Relaxed surfaces of CaMgPd (Pnma)

Miller indices refer to the conventional cell with roughly a = 7.3 Å, b = 4.3 Å, c = 8.5 Å. A slab's termination, or an adsorbate's site, needn't be the most stable one. Unless it was free, the lattice is the bulk crystal's, which may come from another functional.

A (101) slab (8 Ca, 8 Mg and 8 Pd atoms), relaxed in RPBE:
24
Lattice="4.3958 0 0 0 11.4417 0 0 0 24.6912" pbc="T T F"
Ca 3.297 10.935 7.485
Pd 1.099 8.74 7.752
Ca 1.099 5.704 7.891
Mg 3.297 2.892 8.368
Pd 1.099 1.249 8.888
Mg 3.297 7.952 9.138
Pd 3.297 5.19 9.931
Mg 1.099 10.107 10.031
Mg 1.099 3.55 10.571
Ca 3.297 1.001 11.16
Ca 1.099 7.024 11.553
Pd 3.297 9.286 11.615
Pd 1.099 2.156 13.076
Ca 3.297 4.417 13.138
Ca 1.099 10.441 13.531
Mg 3.297 7.892 14.12
Mg 3.297 1.335 14.661
Pd 1.099 6.251 14.76
Mg 1.099 3.49 15.553
Pd 3.297 10.193 15.803
Mg 1.099 8.549 16.323
Ca 3.297 5.738 16.8
Pd 3.297 2.701 16.939
Ca 1.099 0.506 17.206

A (101) slab with H added as an adsorbate (16 Ca, 1 H, 16 Mg and 16 Pd atoms), relaxed in RPBE with the first 30 atoms held:
49
Lattice="8.7917 0 0 0 11.4417 0 0 0 24.6912" pbc="T T F"
Ca 3.297 10.935 6.235
Ca 7.693 10.935 6.235
Pd 1.099 8.74 6.502
Pd 5.495 8.74 6.502
Ca 1.099 5.704 6.641
Ca 5.495 5.704 6.641
Mg 3.297 2.892 7.118
Mg 7.693 2.892 7.118
Pd 1.099 1.249 7.638
Pd 5.495 1.249 7.638
Mg 3.297 7.952 7.888
Mg 7.693 7.952 7.888
Pd 3.297 5.19 8.681
Pd 7.693 5.19 8.681
Mg 1.099 10.107 8.781
Mg 5.495 10.107 8.781
Mg 1.099 3.55 9.321
Mg 5.495 3.55 9.321
Ca 3.297 1.001 9.91
Ca 7.693 1.001 9.91
Ca 1.099 7.024 10.303
Ca 5.495 7.024 10.303
Pd 3.297 9.286 10.365
Pd 7.693 9.286 10.365
Pd 1.099 2.156 11.826
Pd 5.495 2.156 11.826
Ca 3.297 4.417 11.888
Ca 7.693 4.417 11.888
Ca 1.099 10.441 12.281
Ca 5.495 10.441 12.281
Mg 3.308 7.901 12.876
Mg 7.682 7.901 12.876
Pd 1.099 6.214 13.288
Mg 3.31 1.337 13.424
Mg 7.68 1.337 13.424
Pd 5.495 6.259 13.548
Mg 1.099 3.462 14.25
Mg 5.495 3.567 14.366
Pd 3.289 10.17 14.552
Pd 7.701 10.17 14.552
Mg 1.099 8.499 15.126
Mg 5.495 8.539 15.091
Ca 3.115 5.823 15.59
Ca 7.874 5.823 15.59
Pd 3.269 2.74 15.685
Pd 7.72 2.74 15.685
Ca 1.099 0.504 15.934
Ca 5.495 0.518 15.941
H 1.099 6.916 16.385

A (101) slab with H added as an adsorbate (16 Ca, 1 H, 16 Mg and 16 Pd atoms), relaxed in RPBE with the first 30 atoms held:
49
Lattice="8.7917 0 0 0 11.4417 0 0 0 24.6912" pbc="T T F"
Ca 3.297 10.935 6.235
Ca 7.693 10.935 6.235
Pd 1.099 8.74 6.502
Pd 5.495 8.74 6.502
Ca 1.099 5.704 6.641
Ca 5.495 5.704 6.641
Mg 3.297 2.892 7.118
Mg 7.693 2.892 7.118
Pd 1.099 1.249 7.638
Pd 5.495 1.249 7.638
Mg 3.297 7.952 7.888
Mg 7.693 7.952 7.888
Pd 3.297 5.19 8.681
Pd 7.693 5.19 8.681
Mg 1.099 10.107 8.781
Mg 5.495 10.107 8.781
Mg 1.099 3.55 9.321
Mg 5.495 3.55 9.321
Ca 3.297 1.001 9.91
Ca 7.693 1.001 9.91
Ca 1.099 7.024 10.303
Ca 5.495 7.024 10.303
Pd 3.297 9.286 10.365
Pd 7.693 9.286 10.365
Pd 1.099 2.156 11.826
Pd 5.495 2.156 11.826
Ca 3.297 4.417 11.888
Ca 7.693 4.417 11.888
Ca 1.099 10.441 12.281
Ca 5.495 10.441 12.281
Mg 3.297 7.874 12.859
Mg 7.693 7.908 12.878
Mg 3.297 1.348 13.388
Mg 7.693 1.316 13.448
Pd 1.082 6.257 13.489
Pd 5.512 6.257 13.489
Mg 1.115 3.502 14.289
Mg 5.479 3.502 14.289
Pd 3.297 10.155 14.483
Pd 7.693 10.182 14.58
Mg 1.1 8.537 15.084
Mg 5.493 8.537 15.084
Ca 3.297 5.727 15.527
Ca 7.693 5.741 15.557
Pd 3.297 2.654 15.708
Pd 7.693 2.715 15.681
Ca 1.19 0.524 15.988
Ca 5.403 0.524 15.988
H 3.297 1.478 17.008
